Relaxed structures from a DFT study of an ordered monolayer of the amine C6H7N (R-NH2 → RNH2*, R = phenyl) on bare W(110)

They can include metastable forms, forms that only their symmetry keeps from distorting, and reference structures, such as a clean host or a free molecule. Many lattices were held, and may come from another functional. Learned potentials proposed many of the starting structures, and made any amorphous part.

A slab (12 C, 14 H, 2 N and 24 W atoms), relaxed in rev-vdW-DF2 with the first 12 atoms held:
52
Lattice="0 7.7436 0 -5.4756 0 0 0 0 30" pbc="T T F"
W -4.563 1.291 1
W -1.825 1.291 1
W -2.738 3.872 1
W 0 3.872 1
W -3.65 6.453 1
W -0.913 6.453 1
W -2.738 0 3.235
W 0 0 3.235
W -3.65 2.581 3.235
W -0.913 2.581 3.235
W -4.563 5.162 3.235
W -1.825 5.162 3.235
W -4.561 1.29 5.497
W -1.827 1.291 5.492
W -5.471 3.872 5.488
W -2.723 3.865 5.487
W -3.654 6.454 5.481
W -0.93 6.46 5.488
W -3.606 2.607 7.625
W -1.824 5.154 7.638
W -0.011 7.734 7.615
W -4.554 5.168 7.651
W -2.766 0.005 7.803
W -0.904 2.589 7.782
H -5.273 3.467 9.797
N -0.349 2.64 10.138
H -4.896 6.421 10.088
H -1.841 6.948 10.095
N -2.532 7.718 10.148
H -1.989 0.83 10.322
H -5.133 1.893 10.29
H -2.678 3.951 10.399
C -4.618 6.764 11.097
C -3.431 7.479 11.267
C -1.028 2.957 11.37
C -2.23 3.672 11.362
H -0.873 5.903 12.062
C -5.432 6.483 12.2
C -3.069 0.175 12.546
H -4.976 2.034 12.588
C -0.443 2.588 12.589
C -2.831 4.022 12.575
H -3.765 4.586 12.566
H -2.141 0.734 12.684
C -5.067 6.913 13.476
C -3.881 7.634 13.645
C -1.054 2.933 13.794
C -2.25 3.656 13.791
H -0.229 6.684 14.334
H -3.583 0.241 14.637
H -0.588 2.635 14.738
H -2.731 3.933 14.733

A slab (12 C, 14 H, 2 N and 24 W atoms), relaxed in rev-vdW-DF2 with the first 12 atoms held:
52
Lattice="-8.2133 0 0 -0.9126 -5.1624 0 0 0 30" pbc="T T F"
W -8.213 -3.872 1
W -5.476 -3.872 1
W -2.738 -3.872 1
W -6.388 -1.291 1
W -3.65 -1.291 1
W -0.913 -1.291 1
W -7.301 -2.581 3.235
W -4.563 -2.581 3.235
W -1.825 -2.581 3.235
W -5.476 0 3.235
W -2.738 0 3.235
W 0 0 3.235
W -8.215 -3.871 5.505
W -5.481 -3.878 5.485
W -2.734 -3.867 5.478
W -6.388 -1.284 5.487
W -3.651 -1.293 5.497
W -0.913 -1.294 5.486
W -3.627 -5.148 7.622
W -7.282 -2.563 7.648
W -4.565 -2.593 7.635
W -0.004 -0.011 7.658
W -6.407 -5.143 7.788
W -1.842 -2.588 7.785
H -5.021 -4.761 9.891
N -1.708 -2.453 10.134
H -6.695 -2.607 10.173
H -0.692 -2.621 10.174
H -1.847 -1.438 10.228
N -5.036 -0.002 10.158
H -4.902 -0.996 10.369
H -1.198 -4.955 10.881
C -6.871 -3.116 11.137
C -2.356 -3.167 11.186
C -6.509 -4.457 11.273
C -1.962 -4.471 11.501
H -3.57 -1.49 11.756
C -3.317 -2.528 11.974
H -7.701 -1.39 12.085
C -7.426 -2.434 12.217
C -6.655 -5.075 12.52
C -2.499 -5.096 12.629
H -5.424 -0.945 12.649
H -1.272 -0.942 12.897
C -3.862 -3.166 13.089
C -3.448 -4.452 13.425
C -7.613 -3.059 13.45
C -7.214 -4.388 13.599
H -4.608 -2.655 13.703
H -3.864 -4.957 14.3
H -8.066 -2.517 14.284
H -7.335 -4.899 14.558

A slab (12 C, 14 H, 2 N and 24 W atoms), relaxed in rev-vdW-DF2 with the first 12 atoms held:
52
Lattice="5.4756 7.7436 0 -3.6504 2.5812 0 0 0 30" pbc="T T F"
W -1.825 1.291 1
W 0.913 1.291 1
W 0 3.872 1
W 2.738 3.872 1
W 1.825 6.453 1
W 4.563 6.453 1
W 0 0 3.235
W -0.913 2.581 3.235
W 1.825 2.581 3.235
W 0.913 5.162 3.235
W 3.65 5.162 3.235
W 2.738 7.744 3.235
W -1.821 1.296 5.482
W -2.736 3.873 5.497
W -0.004 3.87 5.483
W 2.739 3.876 5.482
W 4.56 6.448 5.481
W 1.825 6.452 5.496
W 0.909 5.14 7.638
W -1.805 5.173 7.639
W 2.77 7.75 7.635
W 1.83 10.29 7.635
W -0.938 2.61 7.785
W 3.615 5.176 7.783
H -0.95 1.24 9.943
H 1.23 8.253 9.942
N -0.631 2.215 10.101
N 0.432 7.612 10.111
H 0.395 2.179 10.165
H 0.823 6.663 10.171
H 3.333 7.476 10.917
H 2.288 9.832 10.895
C -1.179 2.742 11.314
C 3.402 5.362 11.325
C -2.527 2.552 11.636
C 3.123 6.693 11.654
H 0.726 3.495 11.985
H -0.308 5.894 11.989
C -0.329 3.354 12.237
C -0.534 6.932 12.245
C -3.004 2.931 12.891
C 2.608 7.007 12.912
H 5.071 7.931 13.138
H 2.404 8.05 13.165
C -0.81 3.728 13.493
C 2.604 4.67 13.503
C -2.145 3.508 13.831
C 2.359 5.999 13.848
H 2.41 3.868 14.219
H -0.125 4.183 14.211
H -2.524 3.793 14.815
H 1.965 6.254 14.835

A slab (12 C, 14 H, 2 N and 28 W atoms), relaxed in rev-vdW-DF2 with the first 14 atoms held:
56
Lattice="-9.1259 2.5812 0 -0.9126 -5.1624 0 0 0 30" pbc="T T F"
W -2.738 -3.872 1
W -9.126 -1.291 1
W -6.388 -1.291 1
W -3.65 -1.291 1
W -0.913 -1.291 1
W -7.301 1.291 1
W -4.563 1.291 1
W -7.301 -2.581 3.235
W -4.563 -2.581 3.235
W -1.825 -2.581 3.235
W -8.213 0 3.235
W -5.476 0 3.235
W -2.738 0 3.235
W 0 0 3.235
W -5.459 -3.867 5.486
W -2.746 -3.861 5.492
W -9.115 -1.299 5.488
W -6.39 -1.3 5.492
W -3.645 -1.28 5.488
W -0.91 -1.29 5.495
W -7.302 1.273 5.479
W -10.024 -2.56 7.643
W -1.832 -2.604 7.637
W -5.499 -0.018 7.627
W -7.304 -2.571 7.687
W -2.684 -0.028 7.749
W -4.569 -2.586 7.755
W -8.223 -0.004 7.772
C -5.051 -1.252 9.533
H -5.708 -0.237 9.53
H -7.065 -2.129 9.606
C -5.93 -2.422 9.723
N -2.909 -0.183 10.004
H -9.204 1.007 10.039
N -8.431 0.336 10.158
H -3.218 0.749 10.338
C -3.879 -1.177 10.392
H -1.999 -0.365 10.439
H -7.595 0.892 10.372
H -1.647 -3.448 10.563
C -5.752 -3.195 10.935
C -8.718 -0.625 11.181
H -5.56 1.178 11.169
C -0.878 -3.756 11.282
C -3.754 -1.935 11.535
C -4.729 -2.937 11.822
H -6.724 -0.58 12.021
C -7.729 -1.008 12.09
H -2.884 -1.817 12.186
C -1.161 -4.676 12.293
H -1.264 0.094 12.405
H -4.638 -3.532 12.736
C -8.013 -1.951 13.082
C -9.292 -2.5 13.19
H -7.225 -2.249 13.776
H -8.605 1.933 13.97

A slab (12 C, 14 H, 2 N and 28 W atoms), relaxed in rev-vdW-DF2 with the first 14 atoms held:
56
Lattice="4.563 10.3248 0 -3.6504 2.5812 0 0 0 30" pbc="T T F"
W -1.825 1.291 1
W -2.738 3.872 1
W 0 3.872 1
W -0.913 6.453 1
W 1.825 6.453 1
W 0.913 9.034 1
W 3.65 9.034 1
W 0 0 3.235
W -0.913 2.581 3.235
W -1.825 5.162 3.235
W 0.913 5.162 3.235
W 0 7.744 3.235
W 2.738 7.744 3.235
W 1.825 10.325 3.235
W -2.734 3.879 5.49
W 0.004 3.879 5.484
W -0.918 6.449 5.515
W 1.817 6.449 5.485
W 0.906 9.028 5.455
W 3.652 9.038 5.504
W 2.739 11.611 5.496
W 2.716 7.735 7.615
W 0.019 7.78 7.634
W -0.924 2.56 7.663
W -1.857 5.18 7.669
W 1.825 10.284 7.729
W -0.011 0.028 7.771
W 0.903 5.212 7.776
C -2.188 2.87 9.588
H -1.13 2.377 9.658
N 1.596 10.835 9.856
H -1.402 4.884 10.004
C 1.304 12.261 10.03
H 2.189 5.128 10.119
N 1.16 5.158 10.194
H 0.801 10.277 10.193
C -2.222 4.181 10.257
H 1.835 7.751 10.342
H 0.84 4.21 10.42
H 2.438 10.568 10.407
C 0.748 6.095 11.205
C 1.196 7.423 11.172
C 4.204 9.996 11.219
C 0.643 1.864 11.362
H 3.583 9.2 11.65
C -0.254 0.887 11.864
H 0.74 2.816 11.89
C 0.811 8.31 12.182
H 1.183 9.339 12.175
H -0.425 4.643 12.294
C -0.084 5.68 12.251
H -0.842 1.091 12.764
C -0.49 6.582 13.237
C -0.043 7.903 13.209
H -1.151 6.241 14.037
H -0.358 8.611 13.979

A slab (12 C, 14 H, 2 N and 28 W atoms), relaxed in rev-vdW-DF2 with the first 14 atoms held:
56
Lattice="-9.1259 2.5812 0 -0.9126 -5.1624 0 0 0 30" pbc="T T F"
W -2.738 -3.872 1
W -9.126 -1.291 1
W -6.388 -1.291 1
W -3.65 -1.291 1
W -0.913 -1.291 1
W -7.301 1.291 1
W -4.563 1.291 1
W -7.301 -2.581 3.235
W -4.563 -2.581 3.235
W -1.825 -2.581 3.235
W -8.213 0 3.235
W -5.476 0 3.235
W -2.738 0 3.235
W 0 0 3.235
W -2.733 -3.864 5.457
W -9.11 -1.299 5.493
W -6.408 -1.294 5.513
W -3.66 -1.272 5.471
W -0.91 -1.288 5.492
W -7.294 1.275 5.509
W -4.574 1.28 5.495
W -0.927 -5.132 7.639
W -4.515 -2.573 7.598
W -1.843 -2.597 7.626
W -7.344 -2.547 7.738
W -2.725 -0.019 7.715
W -8.263 0.037 7.802
W -5.515 0.006 7.759
H -4.351 -2.416 9.539
C -5.246 -1.606 9.473
H -6.769 -3.172 9.724
N -3.311 -0.088 9.865
C -6.515 -2.114 10.039
C -4.759 -0.337 10.046
N -8.484 0.366 10.076
H -3.092 0.843 10.235
H -7.766 1.08 10.245
H -1.592 -3.686 10.251
H -8.04 -0.539 10.345
H -2.757 -0.771 10.408
C -1.556 -2.865 10.982
C -0.463 -1.989 10.966
C -6.91 -1.734 11.326
C -5.274 0.058 11.334
H -7.709 -2.275 11.841
H -4.805 0.909 11.838
C -2.574 -2.68 11.925
C -0.413 -0.936 11.887
H -8.69 2.332 11.874
H -3.423 -3.369 11.953
C -6.278 -0.641 11.974
C -1.429 -0.764 12.829
C -2.519 -1.638 12.853
H -6.612 -0.333 12.969
H -1.363 0.057 13.546
H -3.322 -1.506 13.58

A slab (6 C, 7 H, 1 N and 16 W atoms), relaxed in rev-vdW-DF2 with the first 8 atoms held:
30
Lattice="5.4756 0 0 -1.8252 5.1624 0 0 0 30" pbc="T T F"
W 0.913 1.291 1
W 3.65 1.291 1
W 0 3.872 1
W 2.738 3.872 1
W 0 0 3.235
W 2.738 0 3.235
W -0.913 2.581 3.235
W 1.825 2.581 3.235
W 0.915 1.295 5.484
W 3.665 1.28 5.501
W -0.015 3.882 5.498
W 2.734 3.868 5.485
W 2.732 0.001 7.642
W -0.914 2.586 7.64
W 1.821 2.583 7.655
W -1.817 5.155 7.798
N 5.348 0.077 10.121
H -0.177 1.096 10.252
H 2.585 4.844 10.27
H 2.052 1.259 11.047
C -0.988 4.65 10.993
H 3.457 2.764 11.097
C 1.94 0.237 11.414
C -1.154 3.336 11.443
C -0.225 2.785 12.329
C 1.034 4.841 12.305
H 3.7 0.274 12.664
H -0.356 1.767 12.7
C 0.872 3.532 12.764
H 1.589 3.1 13.466

A slab (6 C, 7 H, 1 N and 16 W atoms), relaxed in rev-vdW-DF2 with the first 8 atoms held:
30
Lattice="-5.4756 0 0 -0.9126 -5.1624 0 0 0 30" pbc="T T F"
W -5.476 -3.872 1
W -2.738 -3.872 1
W -3.65 -1.291 1
W -0.913 -1.291 1
W -4.563 -2.581 3.235
W -1.825 -2.581 3.235
W -2.738 0 3.235
W 0 0 3.235
W -5.478 -3.87 5.483
W -2.752 -3.868 5.49
W -3.649 -1.293 5.487
W -0.899 -1.294 5.491
W -0.918 -5.153 7.647
W -1.814 -2.577 7.642
W -2.731 -0.004 7.646
W -4.569 -2.585 7.774
N -4.397 -2.504 10.111
H -3.432 -2.838 10.23
H -4.399 -1.481 10.225
C -5.288 -3.144 11.025
H -1.243 -1.534 10.969
H -4.015 -4.868 11.27
C -0.997 -2.505 11.408
C -4.954 -4.391 11.567
C -1.824 -3.102 12.363
C -5.793 -4.981 12.516
H -2.734 -2.589 12.688
C -1.492 -4.34 12.919
H -4.612 -0.783 12.955
H -2.139 -4.798 13.67

A slab (6 C, 7 H, 1 N and 16 W atoms), relaxed in rev-vdW-DF2 with the first 8 atoms held:
30
Lattice="3.6504 5.1624 0 -3.6504 2.5812 0 0 0 30" pbc="T T F"
W -1.825 1.291 1
W 0.913 1.291 1
W 0 3.872 1
W 2.738 3.872 1
W 0 0 3.235
W -0.913 2.581 3.235
W 1.825 2.581 3.235
W 0.913 5.162 3.235
W -2.738 3.87 5.483
W 0.002 3.874 5.484
W 2.737 3.872 5.505
W 1.824 6.452 5.486
W -3.628 2.604 7.642
W -1.837 5.138 7.643
W -0.904 2.579 7.658
W 0.9 5.176 7.79
N 1.094 5.119 10.118
H 1.325 4.123 10.249
H 1.964 5.653 10.241
H -1.231 3.905 10.582
C 0.105 5.528 11.071
C -1.056 4.763 11.241
H -2.425 2.092 11.721
C 0.316 6.662 11.861
C 1.671 2.536 12.228
H 0.761 1.941 12.346
C 3.037 4.426 12.847
C 1.891 3.651 13.042
H 3.213 5.304 13.473
H 1.163 3.928 13.808
